Relaxed structures from a DFT study of C at the Σ9 (221)[1-10] symmetric tilt grain boundary in fcc Cu

They can include metastable forms and reference structures, such as a clean host or a free molecule. Learned potentials proposed many of the starting structures, and made any amorphous part.

A periodic cell (CCu160), relaxed in r2SCAN with the first 24 atoms held:
161
Lattice="5.0567 7.5851 0 -5.0567 7.5851 0 0 0 24.3459" pbc="T T T"
Cu 0 0.867 0.545
Cu -2.528 8.452 0.545
Cu 0 8.452 0.545
Cu 2.528 8.452 0.545
Cu -1.264 2.915 1.049
Cu 1.264 2.915 1.049
Cu -1.264 10.5 1.049
Cu 1.264 10.5 1.049
Cu -2.529 5.087 1.557
Cu 0 5.087 1.557
Cu 2.529 5.087 1.557
Cu 0 12.672 1.557
Cu -3.793 8.88 22.789
Cu -1.264 8.88 22.789
Cu 1.264 8.88 22.789
Cu 3.793 8.88 22.789
Cu -2.529 6.708 23.297
Cu 0 6.707 23.297
Cu 2.529 6.708 23.297
Cu 0 14.293 23.297
Cu -1.264 4.66 23.801
Cu 1.264 4.66 23.801
Cu -1.264 12.245 23.801
Cu 1.264 12.245 23.801
Cu -3.789 7.139 2.204
Cu -1.26 7.141 2.21
Cu 1.268 7.14 2.209
Cu 3.796 7.139 2.204
Cu 0.008 1.674 2.849
Cu -2.521 9.256 2.849
Cu 0.008 9.255 2.856
Cu 2.536 9.256 2.851
Cu -1.258 3.807 3.377
Cu 1.273 3.806 3.377
Cu -1.254 11.389 3.377
Cu 1.27 11.389 3.377
Cu -2.52 5.896 3.974
Cu 0.009 5.902 3.978
Cu 2.538 5.896 3.973
Cu 0.009 13.484 3.971
Cu -3.781 7.987 4.598
Cu -1.255 7.99 4.611
Cu 1.279 7.99 4.611
Cu 3.806 7.986 4.598
Cu 0.013 2.526 5.172
Cu -2.512 10.114 5.174
Cu 0.014 10.112 5.189
Cu 2.541 10.114 5.175
Cu -1.25 4.638 5.755
Cu 1.28 4.639 5.755
Cu -1.246 12.227 5.75
Cu 1.276 12.226 5.752
Cu -2.512 6.726 6.371
Cu 0.018 6.731 6.38
Cu 2.549 6.725 6.371
Cu 0.019 14.312 6.377
Cu -3.765 8.826 6.948
Cu -1.242 8.829 6.98
Cu 1.281 8.829 6.98
Cu 3.805 8.826 6.95
Cu 0.019 3.375 7.513
Cu -2.489 10.966 7.52
Cu 0.021 10.969 7.535
Cu 2.531 10.966 7.522
Cu -1.251 5.477 8.144
Cu 1.298 5.477 8.142
Cu -1.238 13.061 8.159
Cu 1.284 13.061 8.16
Cu -5.032 7.547 8.769
Cu -2.496 7.547 8.769
Cu 0.025 7.54 8.783
Cu 2.547 7.548 8.769
Cu -1.313 2.09 9.256
Cu 1.371 2.087 9.254
Cu -1.215 9.687 9.304
Cu 1.27 9.688 9.305
Cu -2.531 4.245 9.932
Cu 2.591 4.245 9.93
Cu 0.029 4.349 9.92
Cu 0.029 11.814 9.932
C 0.032 2.556 10.532
Cu -3.766 6.273 10.613
Cu -1.252 6.312 10.609
Cu 1.308 6.311 10.607
Cu 3.824 6.273 10.613
Cu -2.458 8.441 11.138
Cu 0.038 8.444 11.128
Cu 2.531 8.439 11.134
Cu 0.039 0.777 11.208
Cu -1.192 10.502 11.634
Cu 1.261 10.502 11.636
Cu -1.365 2.958 11.724
Cu 1.431 2.967 11.719
Cu -2.527 6.685 12.724
Cu 0.015 6.699 12.723
Cu 2.554 6.684 12.723
Cu 0.014 14.201 12.744
Cu -1.247 4.68 13.314
Cu 1.276 4.679 13.315
Cu -1.269 12.202 13.26
Cu 1.297 12.203 13.264
Cu 0.023 2.507 13.786
Cu -2.485 10.063 13.79
Cu 0.022 10.05 13.763
Cu 2.528 10.068 13.792
Cu -3.785 8.007 14.392
Cu -1.253 7.996 14.405
Cu 1.286 7.997 14.404
Cu 3.817 8.009 14.39
Cu -2.528 5.906 15.068
Cu 0.015 5.911 15.075
Cu 2.557 5.907 15.066
Cu 0.014 13.465 15.058
Cu -1.251 3.763 15.605
Cu 1.282 3.762 15.605
Cu -1.243 11.344 15.603
Cu 1.274 11.344 15.606
Cu 0.013 1.664 16.181
Cu -2.517 9.245 16.184
Cu 0.014 9.243 16.175
Cu 2.543 9.245 16.184
Cu -3.787 7.165 16.813
Cu -1.256 7.164 16.82
Cu 1.278 7.164 16.82
Cu 3.809 7.165 16.813
Cu -2.518 5.039 17.389
Cu 0.012 5.039 17.394
Cu 2.541 5.039 17.389
Cu 0.011 12.627 17.397
Cu -1.254 2.927 17.969
Cu 1.274 2.926 17.969
Cu -1.252 10.51 17.966
Cu 1.273 10.51 17.967
Cu 0.008 0.845 18.591
Cu -2.523 8.427 18.589
Cu 0.008 8.427 18.588
Cu 2.539 8.427 18.589
Cu -3.782 6.323 19.172
Cu -1.256 6.322 19.172
Cu 1.273 6.322 19.173
Cu 3.799 6.323 19.173
Cu -2.522 4.193 19.74
Cu 0.008 4.194 19.742
Cu 2.537 4.192 19.739
Cu 0.007 11.778 19.741
Cu -1.26 2.105 20.37
Cu 1.269 2.104 20.371
Cu -1.26 9.688 20.367
Cu 1.27 9.688 20.367
Cu 0.005 0.013 20.968
Cu -2.522 7.598 20.971
Cu 0.005 7.598 20.97
Cu 2.533 7.599 20.971
Cu -1.261 5.463 21.494
Cu 1.269 5.463 21.494
Cu -1.261 13.048 21.494
Cu 1.268 13.048 21.494
Cu 0.001 3.347 22.138
Cu -2.526 10.932 22.139
Cu 0.001 10.931 22.137
Cu 2.529 10.931 22.139

A periodic cell (CCu159), relaxed in r2SCAN with the first 24 atoms held:
160
Lattice="5.0567 7.5851 0 -5.0567 7.5851 0 0 0 24.3459" pbc="T T T"
Cu 0 0.867 0.545
Cu -2.528 8.452 0.545
Cu 0 8.452 0.545
Cu 2.528 8.452 0.545
Cu -1.264 2.915 1.049
Cu 1.264 2.915 1.049
Cu -1.264 10.5 1.049
Cu 1.264 10.5 1.049
Cu -2.529 5.087 1.557
Cu 0 5.087 1.557
Cu 2.529 5.087 1.557
Cu 0 12.672 1.557
Cu -3.793 8.88 22.789
Cu -1.264 8.88 22.789
Cu 1.264 8.88 22.789
Cu 3.793 8.88 22.789
Cu -2.529 6.708 23.297
Cu 0 6.707 23.297
Cu 2.529 6.708 23.297
Cu 0 14.293 23.297
Cu -1.264 4.66 23.801
Cu 1.264 4.66 23.801
Cu -1.264 12.245 23.801
Cu 1.264 12.245 23.801
Cu -3.788 7.148 2.222
Cu 1.269 7.148 2.222
Cu 3.798 7.147 2.222
Cu -1.26 7.151 2.23
Cu 0.011 1.688 2.864
Cu -2.518 9.274 2.867
Cu 0.009 9.272 2.868
Cu 2.539 9.271 2.862
Cu -1.254 3.827 3.391
Cu 1.274 3.827 3.393
Cu -1.254 11.408 3.393
Cu 1.274 11.408 3.392
Cu -2.518 5.919 4.001
Cu 0.012 5.922 4.001
Cu 2.542 5.918 3.999
Cu 0.014 13.501 3.998
Cu -3.774 8.019 4.626
Cu -1.248 8.025 4.644
Cu 1.282 8.017 4.626
Cu 3.812 8.018 4.625
Cu 0.02 2.567 5.202
Cu 0.017 10.144 5.216
Cu 2.547 10.147 5.198
Cu -2.507 10.151 5.212
Cu -1.243 4.677 5.785
Cu 1.285 4.674 5.793
Cu 1.283 12.249 5.792
Cu -1.241 12.252 5.79
Cu -2.502 6.772 6.412
Cu 0.023 6.783 6.416
Cu 2.556 6.769 6.401
Cu 0.031 14.352 6.399
Cu -3.765 8.881 6.989
Cu -1.242 8.891 7.041
Cu 1.292 8.875 6.996
Cu 3.824 8.877 6.992
Cu 0.026 3.422 7.578
Cu -2.501 11.008 7.595
Cu 0.023 10.991 7.605
Cu 2.563 10.993 7.567
Cu -1.217 5.529 8.185
Cu 1.292 5.545 8.184
Cu -1.219 13.11 8.172
Cu 1.304 13.096 8.179
Cu -5.014 7.616 8.794
Cu -2.498 7.622 8.812
Cu 2.565 7.625 8.799
Cu 0.021 7.66 8.845
Cu 1.289 2.148 9.332
Cu -1.222 2.129 9.35
Cu 1.309 9.73 9.354
Cu -1.25 9.797 9.456
Cu -2.442 4.277 9.928
Cu 2.582 4.35 9.945
Cu 0.089 4.283 9.982
Cu 0.053 11.871 9.984
Cu -3.743 6.325 10.59
Cu -1.218 6.332 10.595
Cu 1.281 6.412 10.594
Cu 3.836 6.37 10.568
Cu 0.097 0.888 11.218
Cu -2.45 8.426 11.214
Cu 2.581 8.49 11.251
Cu 0 8.65 11.325
Cu 1.52 2.945 11.613
Cu -1.108 2.954 11.621
Cu 1.429 10.629 11.603
C -1.455 9.893 12.085
Cu -1.233 11.857 12.222
Cu 2.566 6.53 12.685
Cu -2.555 6.587 12.71
Cu 0.005 6.634 12.685
Cu -0.043 14.139 12.69
Cu -1.294 4.612 13.265
Cu 1.23 4.602 13.257
Cu 1.204 12.189 13.308
Cu -0.027 9.993 13.572
Cu 0.021 2.434 13.719
Cu 2.541 10.025 13.709
Cu -2.52 10.015 13.763
Cu 1.282 7.957 14.323
Cu 3.789 7.954 14.336
Cu -3.817 7.938 14.354
Cu -1.272 7.928 14.378
Cu 2.533 5.836 15.007
Cu -0.002 5.861 15.034
Cu -0.033 13.432 15.023
Cu -2.545 5.852 15.054
Cu -1.253 11.312 15.492
Cu -1.265 3.716 15.57
Cu 1.266 3.716 15.565
Cu 1.255 11.28 15.554
Cu -0.006 1.622 16.138
Cu -2.536 9.212 16.145
Cu -0.002 9.212 16.101
Cu 2.529 9.205 16.135
Cu -3.801 7.13 16.785
Cu -1.269 7.134 16.79
Cu 1.261 7.134 16.77
Cu 3.785 7.127 16.772
Cu 2.531 5.001 17.341
Cu -0.001 12.584 17.344
Cu -2.532 5.001 17.37
Cu -0.002 5.008 17.366
Cu -1.265 2.893 17.937
Cu 1.259 2.897 17.944
Cu -1.262 10.482 17.915
Cu 1.263 10.473 17.932
Cu -0.004 0.814 18.561
Cu -2.533 8.404 18.564
Cu -0.001 8.404 18.553
Cu 2.527 8.397 18.56
Cu -3.796 6.297 19.148
Cu 1.266 6.299 19.14
Cu 3.792 6.294 19.14
Cu -1.266 6.3 19.154
Cu -2.529 4.169 19.722
Cu -0.002 4.173 19.722
Cu 2.529 4.173 19.71
Cu 0 11.757 19.71
Cu -1.266 9.672 20.344
Cu -1.266 2.083 20.351
Cu 1.261 2.086 20.354
Cu 1.263 9.669 20.351
Cu -2.53 7.587 20.958
Cu 0.001 7.586 20.953
Cu 2.53 7.583 20.956
Cu 5.055 7.584 20.955
Cu -1.264 5.454 21.483
Cu 1.265 5.454 21.479
Cu -1.264 13.038 21.48
Cu 1.264 13.038 21.481
Cu -0.001 3.341 22.126
Cu -2.529 10.928 22.122
Cu -0.001 10.928 22.12
Cu 2.527 10.925 22.126

A slab (CCu160), relaxed in r2SCAN with the first 24 atoms held:
161
Lattice="5.0567 7.5851 0 -5.0567 7.5851 0 0 0 36.21" pbc="T T F"
Cu -3.795 8.882 16.549
Cu -1.267 8.882 16.549
Cu 1.262 8.882 16.549
Cu 3.79 8.882 16.549
Cu -2.531 6.708 17.066
Cu -0.002 6.707 17.066
Cu 2.526 6.708 17.066
Cu -0.002 14.293 17.066
Cu -1.267 4.665 17.564
Cu 1.262 4.665 17.564
Cu -1.267 12.25 17.564
Cu 1.262 12.25 17.564
Cu -0.002 0.872 18.65
Cu -2.531 8.457 18.65
Cu -0.002 8.457 18.65
Cu 2.526 8.457 18.65
Cu -1.267 2.915 19.148
Cu 1.262 2.915 19.148
Cu -1.267 10.5 19.148
Cu 1.262 10.5 19.148
Cu -2.531 5.089 19.665
Cu -0.002 5.089 19.665
Cu 2.526 5.089 19.665
Cu -0.002 12.674 19.665
Cu -0.001 6.747 6.483
Cu 2.537 6.747 6.481
Cu -2.545 7.028 6.456
C -3.789 8.575 6.541
Cu 0.022 14.616 6.455
Cu -1.275 4.698 6.95
Cu -1.247 12.283 6.949
Cu 1.267 4.628 6.952
Cu 1.268 12.36 6.955
Cu 0.025 2.397 7.256
Cu -2.545 9.98 7.251
Cu 0.008 10.189 7.498
Cu 2.527 10.189 7.498
Cu 1.268 8.105 8.104
Cu -1.193 8.09 8.184
Cu 3.729 8.09 8.183
Cu -3.789 8.028 8.388
Cu 0.017 5.911 8.748
Cu 2.517 5.911 8.747
Cu -2.504 5.93 8.753
Cu -0.018 13.515 8.752
Cu 1.266 3.725 9.245
Cu -1.227 3.76 9.253
Cu -1.296 11.345 9.252
Cu 1.267 11.4 9.299
Cu 0.016 9.303 9.939
Cu 2.518 9.304 9.938
Cu -0.019 1.705 9.978
Cu -2.503 9.291 9.979
Cu -1.253 7.174 10.542
Cu 1.266 7.187 10.517
Cu 3.785 7.174 10.54
Cu -3.792 7.149 10.617
Cu -2.516 5.043 11.096
Cu 0.008 5.042 11.078
Cu 2.524 5.042 11.076
Cu -0.01 12.628 11.094
Cu -1.267 2.959 11.711
Cu 1.266 2.953 11.713
Cu -1.258 10.544 11.711
Cu 1.266 10.543 11.712
Cu -0.006 0.851 12.348
Cu -2.521 8.436 12.347
Cu 0.004 8.441 12.328
Cu 2.526 8.441 12.327
Cu -3.791 6.312 12.932
Cu -1.26 6.323 12.902
Cu 1.265 6.328 12.887
Cu 3.791 6.322 12.902
Cu -2.528 4.207 13.485
Cu 0.001 4.21 13.477
Cu 2.528 4.211 13.477
Cu 0 11.791 13.485
Cu -1.266 2.115 14.118
Cu 1.264 2.112 14.121
Cu -1.264 9.699 14.118
Cu 1.264 9.696 14.119
Cu -0.002 0.015 14.721
Cu -2.528 7.6 14.722
Cu 0.001 7.601 14.716
Cu 2.526 7.601 14.715
Cu -1.265 5.47 15.248
Cu 1.263 5.474 15.24
Cu -1.266 13.055 15.247
Cu 1.263 13.051 15.258
Cu -0.001 3.356 15.889
Cu -2.53 10.94 15.889
Cu -0.002 10.937 15.889
Cu 2.528 10.938 15.889
Cu -3.794 7.146 20.326
Cu -1.265 7.146 20.326
Cu 1.263 7.144 20.323
Cu 3.791 7.145 20.325
Cu -0.001 1.679 20.968
Cu -2.53 9.263 20.968
Cu -0.001 9.263 20.967
Cu 2.527 9.263 20.967
Cu -1.264 3.81 21.492
Cu 1.264 3.809 21.494
Cu -1.265 11.396 21.493
Cu 1.264 11.396 21.492
Cu -2.528 5.902 22.097
Cu 0.001 5.901 22.097
Cu 2.529 5.901 22.098
Cu 0 13.487 22.097
Cu -3.792 7.996 22.729
Cu -1.263 7.996 22.728
Cu 1.265 7.996 22.727
Cu 3.793 7.996 22.728
Cu 0.001 2.538 23.304
Cu -2.527 10.123 23.304
Cu 0.002 10.123 23.302
Cu 2.53 10.123 23.302
Cu -1.263 4.641 23.884
Cu 1.265 4.641 23.885
Cu -1.263 12.226 23.884
Cu 1.265 12.226 23.883
Cu -2.527 6.734 24.503
Cu 0.001 6.734 24.503
Cu 2.529 6.734 24.504
Cu 0.001 14.319 24.504
Cu -3.791 8.848 25.094
Cu -1.262 8.848 25.093
Cu 1.266 8.848 25.092
Cu 3.794 8.848 25.093
Cu 0.003 3.383 25.678
Cu -2.525 10.968 25.678
Cu 0.003 10.968 25.677
Cu 2.531 10.968 25.677
Cu -1.261 5.469 26.287
Cu 1.268 5.469 26.287
Cu -1.261 13.054 26.287
Cu 1.268 13.054 26.286
Cu -2.525 7.577 26.876
Cu 0.003 7.577 26.876
Cu 2.531 7.577 26.876
Cu 0.003 15.163 26.876
Cu -1.261 2.126 27.44
Cu 1.268 2.127 27.44
Cu -1.261 9.711 27.439
Cu 1.268 9.712 27.44
Cu -2.525 4.264 28.107
Cu 0.004 4.264 28.107
Cu 2.531 4.264 28.107
Cu 0.003 11.849 28.107
Cu -3.789 6.337 28.669
Cu -1.261 6.337 28.669
Cu 1.268 6.337 28.67
Cu 3.796 6.337 28.67
Cu 0.003 0.838 29.223
Cu -2.526 8.423 29.223
Cu 0.003 8.423 29.223
Cu 2.532 8.423 29.223
Cu -1.261 2.909 29.733
Cu 1.267 2.909 29.734
Cu -1.261 10.494 29.733
Cu 1.267 10.495 29.733

A slab (CCu160), relaxed in r2SCAN with the first 24 atoms held:
161
Lattice="5.0567 7.5851 0 -5.0567 7.5851 0 0 0 36.21" pbc="T T F"
Cu -3.795 8.882 16.549
Cu -1.267 8.882 16.549
Cu 1.262 8.882 16.549
Cu 3.79 8.882 16.549
Cu -2.531 6.708 17.066
Cu -0.002 6.707 17.066
Cu 2.526 6.708 17.066
Cu -0.002 14.293 17.066
Cu -1.267 4.665 17.564
Cu 1.262 4.665 17.564
Cu -1.267 12.25 17.564
Cu 1.262 12.25 17.564
Cu -0.002 0.872 18.65
Cu -2.531 8.457 18.65
Cu -0.002 8.457 18.65
Cu 2.526 8.457 18.65
Cu -1.267 2.915 19.148
Cu 1.262 2.915 19.148
Cu -1.267 10.5 19.148
Cu 1.262 10.5 19.148
Cu -2.531 5.089 19.665
Cu -0.002 5.089 19.665
Cu 2.526 5.089 19.665
Cu -0.002 12.674 19.665
Cu -2.556 6.807 6.444
Cu 0.004 6.794 6.437
Cu 2.565 6.807 6.444
Cu 0.004 14.409 6.498
Cu -1.406 4.718 6.797
Cu 1.414 4.718 6.8
Cu -1.223 12.273 6.961
Cu 1.231 12.273 6.961
Cu 0.005 2.287 7.273
Cu -2.485 10.118 7.5
Cu 0.005 10.148 7.516
Cu 2.495 10.117 7.496
C 0.003 4.069 7.855
Cu -1.252 8.065 8.113
Cu 1.26 8.066 8.111
Cu -3.766 8.041 8.164
Cu 3.774 8.042 8.164
Cu 0.004 5.915 8.742
Cu -2.536 5.929 8.757
Cu 2.543 5.928 8.757
Cu 0.004 13.512 8.792
Cu -1.282 3.763 9.32
Cu 1.287 3.764 9.321
Cu -1.256 11.377 9.317
Cu 1.263 11.377 9.316
Cu 0.003 1.669 9.942
Cu -2.515 9.268 9.934
Cu 0.003 9.27 9.919
Cu 2.52 9.268 9.933
Cu -1.256 7.174 10.526
Cu 1.258 7.174 10.525
Cu -3.783 7.174 10.551
Cu 3.785 7.174 10.55
Cu -2.53 5.052 11.114
Cu 0 5.055 11.133
Cu 2.53 5.051 11.113
Cu 0.001 12.641 11.123
Cu -1.269 2.942 11.711
Cu 1.271 2.942 11.711
Cu -1.262 10.53 11.703
Cu 1.263 10.53 11.702
Cu 0 0.849 12.333
Cu -2.522 8.435 12.336
Cu 0.001 8.44 12.324
Cu 2.523 8.434 12.336
Cu -3.791 6.329 12.915
Cu -1.266 6.332 12.904
Cu 1.266 6.332 12.904
Cu 3.793 6.329 12.915
Cu -2.53 4.203 13.486
Cu 0 4.202 13.487
Cu 2.529 4.203 13.487
Cu 0 11.787 13.482
Cu -1.265 2.109 14.118
Cu 1.263 2.109 14.119
Cu -1.267 9.697 14.117
Cu 1.264 9.697 14.117
Cu -0.001 0.017 14.722
Cu -2.53 7.601 14.725
Cu -0.002 7.604 14.718
Cu 2.527 7.601 14.723
Cu -1.266 5.47 15.245
Cu 1.264 5.47 15.244
Cu -1.264 13.054 15.248
Cu 1.261 13.054 15.248
Cu -0.002 3.354 15.892
Cu -2.531 10.936 15.893
Cu -0.001 10.936 15.891
Cu 2.528 10.937 15.892
Cu -3.794 7.146 20.326
Cu -1.265 7.145 20.324
Cu 1.262 7.145 20.324
Cu 3.791 7.145 20.325
Cu -0.001 1.679 20.967
Cu -2.53 9.263 20.968
Cu -0.002 9.263 20.967
Cu 2.527 9.263 20.968
Cu -1.265 3.81 21.493
Cu 1.263 3.809 21.493
Cu -1.266 11.395 21.493
Cu 1.263 11.395 21.493
Cu -2.528 5.901 22.097
Cu 0 5.9 22.097
Cu 2.527 5.901 22.097
Cu -0.001 13.486 22.097
Cu -3.793 7.995 22.729
Cu -1.265 7.995 22.727
Cu 1.264 7.995 22.727
Cu 3.792 7.995 22.728
Cu 0 2.536 23.304
Cu -2.528 10.121 23.303
Cu 0 10.121 23.302
Cu 2.528 10.122 23.303
Cu -1.265 4.639 23.884
Cu 1.263 4.639 23.884
Cu -1.265 12.225 23.884
Cu 1.264 12.225 23.884
Cu -2.529 6.732 24.503
Cu -0.001 6.732 24.502
Cu 2.528 6.732 24.503
Cu 0 14.317 24.504
Cu -3.793 8.847 25.093
Cu -1.264 8.846 25.092
Cu 1.264 8.846 25.092
Cu 3.792 8.847 25.093
Cu 0.001 3.381 25.678
Cu -2.527 10.966 25.677
Cu 0.001 10.966 25.676
Cu 2.529 10.966 25.677
Cu -1.263 5.467 26.286
Cu 1.266 5.467 26.286
Cu -1.263 13.052 26.287
Cu 1.266 13.052 26.287
Cu -2.527 7.576 26.876
Cu 0.002 7.576 26.875
Cu 2.53 7.575 26.876
Cu 0.001 15.161 26.876
Cu -1.262 2.125 27.439
Cu 1.266 2.124 27.44
Cu -1.262 9.71 27.439
Cu 1.266 9.71 27.439
Cu -2.527 4.262 28.107
Cu 0.002 4.262 28.106
Cu 2.53 4.262 28.107
Cu 0.002 11.846 28.106
Cu -3.791 6.335 28.669
Cu -1.263 6.336 28.669
Cu 1.266 6.335 28.669
Cu 3.794 6.335 28.67
Cu 0.002 0.836 29.223
Cu -2.527 8.421 29.223
Cu 0.002 8.421 29.222
Cu 2.53 8.421 29.223
Cu -1.263 2.907 29.733
Cu 1.265 2.907 29.733
Cu -1.263 10.492 29.733
Cu 1.266 10.492 29.732

A slab (CCu160), relaxed in r2SCAN with the first 24 atoms held:
161
Lattice="5.0567 7.5851 0 -5.0567 7.5851 0 0 0 36.21" pbc="T T F"
Cu -3.795 8.882 16.549
Cu -1.267 8.882 16.549
Cu 1.262 8.882 16.549
Cu 3.79 8.882 16.549
Cu -2.531 6.708 17.066
Cu -0.002 6.707 17.066
Cu 2.526 6.708 17.066
Cu -0.002 14.293 17.066
Cu -1.267 4.665 17.564
Cu 1.262 4.665 17.564
Cu -1.267 12.25 17.564
Cu 1.262 12.25 17.564
Cu -0.002 0.872 18.65
Cu -2.531 8.457 18.65
Cu -0.002 8.457 18.65
Cu 2.526 8.457 18.65
Cu -1.267 2.915 19.148
Cu 1.262 2.915 19.148
Cu -1.267 10.5 19.148
Cu 1.262 10.5 19.148
Cu -2.531 5.089 19.665
Cu -0.002 5.089 19.665
Cu 2.526 5.089 19.665
Cu -0.002 12.674 19.665
Cu -2.527 6.701 6.48
Cu 0.002 6.701 6.48
Cu 2.53 6.701 6.481
Cu 0.002 14.286 6.481
Cu -1.262 4.63 6.99
Cu 1.266 4.63 6.991
Cu -1.262 12.215 6.992
Cu 1.266 12.215 6.991
Cu 0.002 2.544 7.545
Cu -2.526 10.13 7.545
Cu 0.002 10.13 7.545
Cu 2.53 10.129 7.544
Cu -3.79 8.056 8.107
Cu -1.262 8.056 8.107
Cu 1.266 8.055 8.107
Cu 3.795 8.056 8.107
Cu -2.526 5.919 8.774
Cu 0.002 5.919 8.774
Cu 2.531 5.919 8.775
Cu 0.003 13.504 8.775
Cu -1.262 3.785 9.338
Cu 1.266 3.785 9.339
Cu -1.262 11.37 9.339
Cu 1.266 11.37 9.338
Cu 0.002 1.676 9.927
Cu -2.526 9.261 9.928
Cu 0.002 9.261 9.927
Cu 2.53 9.261 9.927
Cu -3.791 7.175 10.537
Cu -1.263 7.175 10.536
Cu 1.266 7.175 10.537
Cu 3.794 7.175 10.537
Cu -2.528 5.055 11.121
Cu 0.001 5.055 11.121
Cu 2.529 5.055 11.122
Cu 0 12.64 11.121
Cu -1.264 2.941 11.71
Cu 1.264 2.941 11.711
Cu -1.264 10.526 11.711
Cu 1.264 10.526 11.71
Cu 0 0.848 12.33
Cu -2.529 8.433 12.331
Cu 0 8.434 12.329
Cu 2.529 8.434 12.329
Cu -3.792 6.33 12.911
Cu -1.264 6.33 12.911
Cu 1.265 6.33 12.912
Cu 3.793 6.33 12.912
Cu -2.529 4.203 13.486
Cu 0 4.204 13.487
Cu 2.528 4.204 13.487
Cu 0 11.789 13.487
Cu -1.264 2.109 14.117
Cu 1.264 2.109 14.117
Cu -1.264 9.694 14.117
Cu 1.264 9.694 14.116
Cu 0 0.018 14.721
Cu -2.529 7.603 14.722
Cu -0.001 7.603 14.721
Cu 2.528 7.604 14.72
Cu -1.266 5.471 15.247
Cu 1.263 5.471 15.247
Cu -1.265 13.057 15.247
Cu 1.262 13.056 15.247
Cu -0.001 3.353 15.89
Cu -2.53 10.938 15.889
Cu -0.001 10.938 15.891
Cu 2.527 10.938 15.89
Cu -3.794 7.145 20.323
Cu -1.267 7.145 20.321
Cu 1.261 7.146 20.325
Cu 3.792 7.144 20.324
Cu -0.002 1.675 20.965
Cu -2.53 9.261 20.967
Cu -0.001 9.264 20.966
Cu 2.526 9.261 20.968
Cu -1.269 3.805 21.488
Cu 1.262 3.806 21.488
Cu -1.265 11.394 21.496
Cu 1.263 11.392 21.495
Cu -2.532 5.902 22.095
Cu -0.003 5.9 22.089
Cu 2.528 5.903 22.093
Cu 0.002 13.488 22.101
Cu -3.794 8 22.733
Cu -1.267 7.997 22.722
Cu 1.263 7.998 22.73
Cu 3.796 7.994 22.728
Cu 0 2.527 23.302
Cu -2.529 10.121 23.307
Cu 0 10.119 23.307
Cu 2.529 10.113 23.308
Cu -1.266 4.632 23.866
Cu 1.266 4.638 23.867
Cu -1.262 12.231 23.885
Cu 1.264 12.223 23.887
Cu -2.538 6.738 24.496
Cu -0.007 6.734 24.485
Cu 2.53 6.74 24.496
Cu 0.003 14.33 24.516
Cu -3.787 8.848 25.136
Cu -1.267 8.835 25.092
Cu 1.259 8.834 25.11
Cu 3.792 8.833 25.105
Cu 0.013 3.357 25.66
Cu 2.529 10.949 25.674
Cu -2.521 10.966 25.68
Cu 0 10.963 25.679
Cu -1.288 5.462 26.231
Cu 1.263 5.481 26.241
Cu -1.254 13.078 26.281
Cu 1.244 13.052 26.28
Cu 0.013 0.019 26.931
Cu -2.514 7.538 26.89
Cu -0.001 7.538 26.892
Cu 2.52 7.562 26.906
Cu -1.257 2.111 27.448
Cu -1.236 9.683 27.419
Cu 1.261 9.691 27.448
Cu 1.325 2.163 27.548
Cu -0.058 4.261 27.954
Cu 2.534 4.332 28.036
Cu -2.589 4.242 28.062
Cu -0.061 11.826 28.121
Cu -1.233 6.219 28.706
Cu -3.82 6.279 28.678
Cu 1.26 6.295 28.74
Cu 3.807 6.392 28.709
Cu 0.007 8.393 29.222
Cu 2.552 8.457 29.239
Cu 0.084 0.97 29.335
Cu -2.448 8.189 29.259
C -3.404 9.748 29.643
Cu -1.328 3.029 29.721
Cu -1.528 10.42 29.72
Cu 1.167 10.493 29.727
Cu 1.059 3.886 29.967
